Relaxed structures from a DFT study of Zr at the Σ11 (332)[1-10] symmetric tilt grain boundary in bcc Mo

They can include metastable forms and reference structures, such as a clean host or a free molecule. Learned potentials proposed many of the starting structures, and made any amorphous part.

A periodic cell (Mo151Zr), relaxed in r2SCAN with the first 24 atoms held:
152
Lattice="8.9117 5.225 0 -8.9117 5.225 0 0 0 25.9668" pbc="T T T"
Mo 0 1.098 0.653
Mo -4.456 6.323 0.653
Mo 0 6.323 0.653
Mo 4.456 6.323 0.653
Mo -6.684 4.911 0.96
Mo -2.228 4.911 0.96
Mo 2.228 4.911 0.96
Mo 6.684 4.911 0.96
Mo -4.456 3.46 1.868
Mo 0 3.46 1.868
Mo 4.456 3.46 1.868
Mo 0 8.685 1.868
Mo 0 0.848 24.099
Mo -4.456 6.073 24.099
Mo 0 6.073 24.099
Mo 4.456 6.073 24.099
Mo -2.228 2.299 25.007
Mo 2.228 2.299 25.007
Mo -2.228 7.524 25.007
Mo 2.228 7.524 25.007
Mo -4.456 3.711 25.314
Mo 0 3.711 25.314
Mo 4.456 3.711 25.314
Mo 0 8.936 25.314
Mo 2.227 2.034 2.446
Mo -2.228 7.259 2.445
Mo 2.227 7.26 2.45
Mo -2.228 2.035 2.45
Mo 0.001 0.593 3.144
Mo -4.456 5.817 3.144
Mo 0 5.818 3.145
Mo 4.456 5.818 3.143
Mo -6.684 4.412 3.776
Mo -2.227 4.412 3.776
Mo 2.228 4.412 3.779
Mo 6.684 4.412 3.779
Mo -4.455 2.981 4.487
Mo 0 2.98 4.485
Mo 4.456 2.982 4.48
Mo -0.001 8.206 4.485
Mo -2.227 1.561 5.131
Mo 2.233 1.563 5.136
Mo -2.228 6.787 5.135
Mo 2.231 6.786 5.131
Mo 0.001 0.133 5.809
Mo -4.455 5.358 5.809
Mo 0.003 5.358 5.809
Mo 4.457 5.356 5.811
Mo -6.683 3.936 6.478
Mo -2.223 3.936 6.479
Mo 2.233 3.934 6.479
Mo 6.685 3.934 6.48
Mo 0.004 2.51 7.152
Mo -4.451 7.736 7.163
Mo 0.004 7.735 7.151
Mo 4.461 7.737 7.155
Mo -6.684 6.307 7.823
Mo -2.22 6.306 7.822
Mo 2.236 6.316 7.826
Mo 6.683 6.315 7.826
Mo -4.45 4.886 8.469
Mo 0.01 4.886 8.475
Mo 4.462 4.89 8.48
Mo 0.003 10.111 8.475
Mo -2.212 3.458 9.179
Mo 2.231 3.469 9.177
Mo -2.219 8.694 9.177
Mo 2.223 8.684 9.177
Mo -0.002 2.043 9.817
Mo -4.45 7.284 9.788
Mo 0.013 7.267 9.816
Mo 4.462 7.289 9.829
Mo -6.683 5.829 10.495
Mo -2.215 5.83 10.494
Mo 2.231 5.85 10.513
Mo 6.695 5.85 10.511
Mo -4.45 4.37 11.08
Mo 0.008 4.408 11.112
Mo 4.463 4.427 11.129
Mo 0.006 9.633 11.112
Mo 2.157 3.045 11.93
Mo -2.149 8.271 11.929
Mo -2.218 2.956 12.01
Mo 2.225 8.179 12.009
Mo 0.011 1.538 12.333
Mo -0.002 6.763 12.332
Mo 4.462 6.759 12.331
Zr -4.45 6.741 12.405
Mo -0.001 4.114 13.638
Mo -0.002 9.339 13.638
Mo -4.457 4.078 13.65
Mo 4.452 4.135 13.658
Mo 2.239 5.522 13.926
Mo 6.675 5.522 13.929
Mo -6.729 5.482 13.979
Mo -2.182 5.483 13.979
Mo -0.011 1.736 14.869
Mo 0.007 6.961 14.869
Mo 4.453 6.976 14.868
Mo -4.458 6.952 14.991
Mo 2.223 3.165 15.432
Mo -2.225 8.391 15.431
Mo -2.223 3.163 15.457
Mo 2.22 8.387 15.456
Mo 0.01 4.613 16.143
Mo 4.456 4.626 16.148
Mo -0.012 9.837 16.144
Mo -4.456 4.601 16.16
Mo -6.705 6.017 16.791
Mo -2.212 6.017 16.791
Mo 2.228 6.026 16.779
Mo 6.678 6.026 16.779
Mo 0.001 2.234 17.488
Mo -4.456 7.459 17.491
Mo -0.001 7.458 17.488
Mo 4.455 7.458 17.491
Mo -2.226 3.657 18.14
Mo 2.225 3.656 18.135
Mo -2.229 8.88 18.135
Mo 2.222 8.882 18.14
Mo -4.457 5.087 18.818
Mo 0.002 5.089 18.815
Mo 4.455 5.085 18.811
Mo -0.004 10.314 18.815
Mo -6.683 6.518 19.487
Mo -2.231 6.518 19.486
Mo 2.226 6.515 19.486
Mo 6.683 6.515 19.485
Mo -4.457 2.718 20.158
Mo -0.001 2.719 20.158
Mo 4.454 2.72 20.17
Mo -0.001 7.944 20.157
Mo -6.685 4.149 20.834
Mo -2.228 4.149 20.834
Mo 2.227 4.151 20.833
Mo 6.684 4.151 20.833
Mo -0.002 0.35 21.481
Mo -4.457 5.573 21.483
Mo -0.002 5.575 21.481
Mo 4.454 5.577 21.483
Mo -2.227 1.782 22.188
Mo 2.226 1.782 22.191
Mo -2.226 7.007 22.191
Mo 2.228 7.007 22.188
Mo -4.457 3.193 22.823
Mo -0.001 3.194 22.822
Mo 4.455 3.194 22.82
Mo -0.002 8.419 22.822
Mo -6.685 4.639 23.517
Mo -2.228 4.639 23.517
Mo 2.227 4.64 23.518
Mo 6.683 4.64 23.519

A slab (Mo151Zr), relaxed in r2SCAN with the first 24 atoms held:
152
Lattice="8.9117 5.225 0 -8.9117 5.225 0 0 0 37.54" pbc="T T F"
Mo -0.002 0.821 16.909
Mo -4.458 6.046 16.909
Mo -0.002 6.046 16.909
Mo 4.454 6.046 16.909
Mo -2.23 2.281 17.808
Mo 2.226 2.281 17.808
Mo -2.23 7.506 17.808
Mo 2.226 7.506 17.808
Mo -4.458 3.699 18.123
Mo -0.002 3.699 18.123
Mo 4.454 3.699 18.123
Mo -0.002 8.924 18.123
Mo -0.002 1.111 19.419
Mo -4.458 6.336 19.419
Mo -0.002 6.336 19.419
Mo 4.454 6.336 19.419
Mo -6.686 4.928 19.713
Mo -2.23 4.928 19.713
Mo 2.226 4.928 19.713
Mo 6.682 4.928 19.713
Mo -4.458 3.476 20.641
Mo -0.002 3.476 20.641
Mo 4.454 3.476 20.641
Mo -0.002 8.701 20.641
Mo -4.458 4.199 6.487
Mo -0.002 4.199 6.487
Mo 4.453 4.199 6.486
Mo -0.002 9.424 6.487
Mo -6.687 5.54 7.046
Mo -2.231 5.54 7.046
Mo 2.225 5.54 7.046
Mo 6.681 5.54 7.046
Mo -0.002 1.807 7.62
Mo -4.458 7.032 7.62
Mo -0.002 7.032 7.62
Mo 4.454 7.032 7.62
Mo -2.228 3.154 8.18
Mo 2.228 3.154 8.18
Mo -2.228 8.379 8.18
Mo 2.228 8.379 8.18
Mo -4.457 4.621 8.91
Mo -0.001 4.621 8.91
Mo 4.455 4.621 8.91
Mo -0.001 9.846 8.91
Mo -6.685 6.01 9.569
Mo -2.229 6.01 9.569
Mo 2.226 6.01 9.569
Mo 6.682 6.01 9.569
Mo 0 2.244 10.252
Mo -4.456 7.469 10.251
Mo 0 7.469 10.252
Mo 4.455 7.468 10.251
Mo -2.231 3.654 10.927
Mo 2.225 3.654 10.927
Mo -2.231 8.879 10.927
Mo 2.225 8.879 10.927
Mo -4.457 5.084 11.63
Mo -0.001 5.084 11.63
Mo 4.455 5.084 11.63
Mo -0.001 10.309 11.63
Mo -6.686 6.516 12.287
Mo -2.231 6.516 12.287
Mo 2.225 6.516 12.287
Mo 6.681 6.516 12.287
Mo -4.459 2.72 12.956
Mo -0.003 2.72 12.956
Mo 4.453 2.72 12.956
Mo -0.003 7.944 12.956
Mo -6.686 4.139 13.64
Mo -2.23 4.139 13.64
Mo 2.226 4.138 13.64
Mo 6.682 4.139 13.64
Mo -0.003 0.335 14.275
Mo -4.459 5.56 14.276
Mo -0.003 5.56 14.275
Mo 4.453 5.561 14.276
Mo -2.23 1.766 14.979
Mo 2.225 1.766 14.979
Mo -2.23 6.991 14.979
Mo 2.225 6.991 14.979
Mo -4.459 3.173 15.62
Mo -0.003 3.174 15.62
Mo 4.453 3.174 15.62
Mo -0.003 8.399 15.62
Mo -6.687 4.621 16.31
Mo -2.231 4.621 16.31
Mo 2.225 4.621 16.31
Mo 6.681 4.621 16.31
Mo -2.231 2.045 21.228
Mo 2.223 2.045 21.222
Mo -2.229 7.27 21.221
Mo 2.225 7.27 21.228
Mo -0.001 0.599 21.922
Mo -4.46 5.822 21.921
Mo -0.006 5.824 21.923
Mo 4.452 5.824 21.918
Mo -6.687 4.415 22.561
Mo -2.231 4.416 22.561
Mo 2.226 4.415 22.561
Mo 6.681 4.415 22.561
Mo -4.459 2.982 23.266
Mo -0.003 2.984 23.263
Mo 4.453 2.986 23.257
Mo -0.005 8.209 23.263
Mo -2.232 1.562 23.897
Mo 2.233 1.566 23.907
Mo -2.237 6.79 23.907
Mo 2.226 6.787 23.898
Mo -0.003 0.144 24.582
Mo -4.459 5.37 24.587
Mo -0.002 5.369 24.583
Mo 4.452 5.362 24.591
Mo -6.689 3.939 25.25
Mo -2.227 3.94 25.251
Mo 2.226 3.935 25.253
Mo 6.679 3.936 25.255
Mo -0.001 2.507 25.906
Mo -4.457 7.732 25.944
Mo -0.003 7.732 25.905
Mo 4.455 7.737 25.913
Mo -6.691 6.3 26.613
Mo -2.226 6.3 26.612
Mo 2.228 6.307 26.613
Mo 6.679 6.307 26.61
Mo -4.458 4.897 27.27
Mo 0.004 4.888 27.286
Mo 4.454 4.891 27.285
Mo -0.005 10.113 27.287
Mo -2.218 3.433 27.967
Mo 2.226 3.437 27.969
Mo -2.229 8.663 27.968
Mo 2.214 8.658 27.966
Mo -0.005 2.032 28.624
Mo -4.456 7.269 28.619
Mo 0.002 7.257 28.624
Mo 4.455 7.273 28.63
Mo -6.65 5.829 29.362
Mo -2.263 5.829 29.359
Mo 2.237 5.828 29.356
Mo 6.673 5.827 29.353
Mo -4.46 4.408 29.886
Mo 4.454 4.413 29.929
Mo 0.013 4.451 29.912
Mo -0.017 9.675 29.911
Mo -2.211 2.974 30.502
Mo 2.176 3.003 30.497
Mo -2.182 8.232 30.497
Mo 2.205 8.199 30.501
Mo -0.01 1.608 31.046
Mo -0.002 6.834 31.046
Mo 4.455 6.852 31.047
Zr -4.457 6.764 31.349

A slab (Mo151Zr), relaxed in r2SCAN with the first 24 atoms held:
152
Lattice="8.9117 5.225 0 -8.9117 5.225 0 0 0 37.54" pbc="T T F"
Mo -0.002 0.821 16.909
Mo -4.458 6.046 16.909
Mo -0.002 6.046 16.909
Mo 4.454 6.046 16.909
Mo -2.23 2.281 17.808
Mo 2.226 2.281 17.808
Mo -2.23 7.506 17.808
Mo 2.226 7.506 17.808
Mo -4.458 3.699 18.123
Mo -0.002 3.699 18.123
Mo 4.454 3.699 18.123
Mo -0.002 8.924 18.123
Mo -0.002 1.111 19.419
Mo -4.458 6.336 19.419
Mo -0.002 6.336 19.419
Mo 4.454 6.336 19.419
Mo -6.686 4.928 19.713
Mo -2.23 4.928 19.713
Mo 2.226 4.928 19.713
Mo 6.682 4.928 19.713
Mo -4.458 3.476 20.641
Mo -0.002 3.476 20.641
Mo 4.454 3.476 20.641
Mo -0.002 8.701 20.641
Mo -4.458 4.199 6.487
Mo -0.002 4.199 6.487
Mo 4.454 4.199 6.487
Mo -0.002 9.424 6.487
Mo -6.687 5.54 7.046
Mo -2.231 5.54 7.046
Mo 2.225 5.54 7.046
Mo 6.681 5.54 7.046
Mo -0.002 1.807 7.62
Mo -4.458 7.032 7.62
Mo -0.002 7.031 7.62
Mo 4.454 7.031 7.62
Mo -2.228 3.154 8.18
Mo 2.228 3.154 8.18
Mo -2.228 8.379 8.18
Mo 2.228 8.379 8.18
Mo -4.457 4.621 8.91
Mo -0.001 4.621 8.91
Mo 4.455 4.621 8.91
Mo -0.001 9.846 8.91
Mo -6.685 6.01 9.569
Mo -2.229 6.01 9.569
Mo 2.226 6.01 9.569
Mo 6.682 6.01 9.569
Mo 0 2.243 10.252
Mo -4.456 7.468 10.251
Mo 0 7.468 10.251
Mo 4.456 7.468 10.252
Mo -2.231 3.654 10.927
Mo 2.225 3.654 10.927
Mo -2.231 8.879 10.927
Mo 2.225 8.879 10.927
Mo -4.457 5.084 11.63
Mo -0.001 5.083 11.63
Mo 4.455 5.084 11.63
Mo -0.001 10.308 11.63
Mo -6.686 6.515 12.287
Mo -2.231 6.515 12.287
Mo 2.225 6.515 12.287
Mo 6.681 6.515 12.287
Mo -4.459 2.719 12.956
Mo -0.003 2.719 12.956
Mo 4.453 2.719 12.956
Mo -0.003 7.944 12.956
Mo -6.686 4.138 13.64
Mo -2.23 4.138 13.64
Mo 2.226 4.138 13.64
Mo 6.682 4.138 13.64
Mo -0.003 0.335 14.276
Mo -4.459 5.56 14.276
Mo -0.003 5.56 14.276
Mo 4.453 5.56 14.276
Mo -2.23 1.765 14.979
Mo 2.226 1.765 14.979
Mo -2.23 6.99 14.979
Mo 2.226 6.99 14.979
Mo -4.459 3.173 15.62
Mo -0.003 3.173 15.62
Mo 4.453 3.173 15.619
Mo -0.003 8.398 15.619
Mo -6.687 4.621 16.311
Mo -2.231 4.621 16.31
Mo 2.225 4.621 16.311
Mo 6.681 4.621 16.311
Mo -2.231 2.048 21.224
Mo 2.224 2.047 21.229
Mo -2.231 7.27 21.229
Mo 2.225 7.271 21.23
Mo -0.004 0.599 21.92
Mo -4.459 5.823 21.921
Mo -0.004 5.823 21.921
Mo 4.453 5.824 21.92
Mo -6.685 4.417 22.559
Mo -2.23 4.416 22.561
Mo 2.224 4.416 22.559
Mo 6.682 4.416 22.555
Mo -4.458 2.986 23.264
Mo -0.006 2.986 23.264
Mo 4.454 2.987 23.269
Mo -0.006 8.213 23.27
Mo -2.231 1.56 23.9
Mo 2.227 1.566 23.899
Mo -2.231 6.791 23.904
Mo 2.225 6.791 23.899
Mo -0.004 0.14 24.583
Mo -4.458 5.372 24.584
Mo -0.005 5.372 24.585
Mo 4.453 5.364 24.583
Mo -6.687 3.939 25.25
Mo 2.224 3.94 25.25
Mo -2.231 3.945 25.256
Mo 6.68 3.934 25.27
Mo -0.005 2.511 25.909
Mo -4.46 7.73 25.918
Mo 0 7.731 25.917
Mo 4.458 7.736 25.91
Mo -6.687 6.302 26.611
Mo -2.231 6.314 26.622
Mo 2.224 6.301 26.611
Mo 6.681 6.309 26.605
Mo -4.459 4.894 27.282
Mo 0 4.894 27.282
Mo 4.456 4.888 27.276
Mo -0.004 10.113 27.276
Mo 2.223 3.427 27.961
Mo -2.23 3.456 27.968
Mo -2.229 8.671 27.967
Mo 2.229 8.652 27.961
Mo -0.012 2.044 28.624
Mo 4.465 7.269 28.624
Mo -4.431 7.274 28.665
Mo -0.026 7.274 28.664
Mo -6.707 5.807 29.332
Mo 2.251 5.806 29.332
Mo 6.683 5.81 29.32
Mo -2.229 5.799 29.373
Mo -4.468 4.44 29.908
Mo 0.006 4.442 29.908
Mo 4.425 4.458 29.905
Mo 0.027 9.685 29.906
Mo -2.233 2.962 30.505
Mo 2.194 2.97 30.497
Mo 2.255 8.194 30.496
Zr -2.232 8.276 30.815
Mo -0.028 1.614 31.052
Mo -4.646 6.746 31.064
Mo 0.182 6.748 31.064
Mo 4.478 6.837 31.052
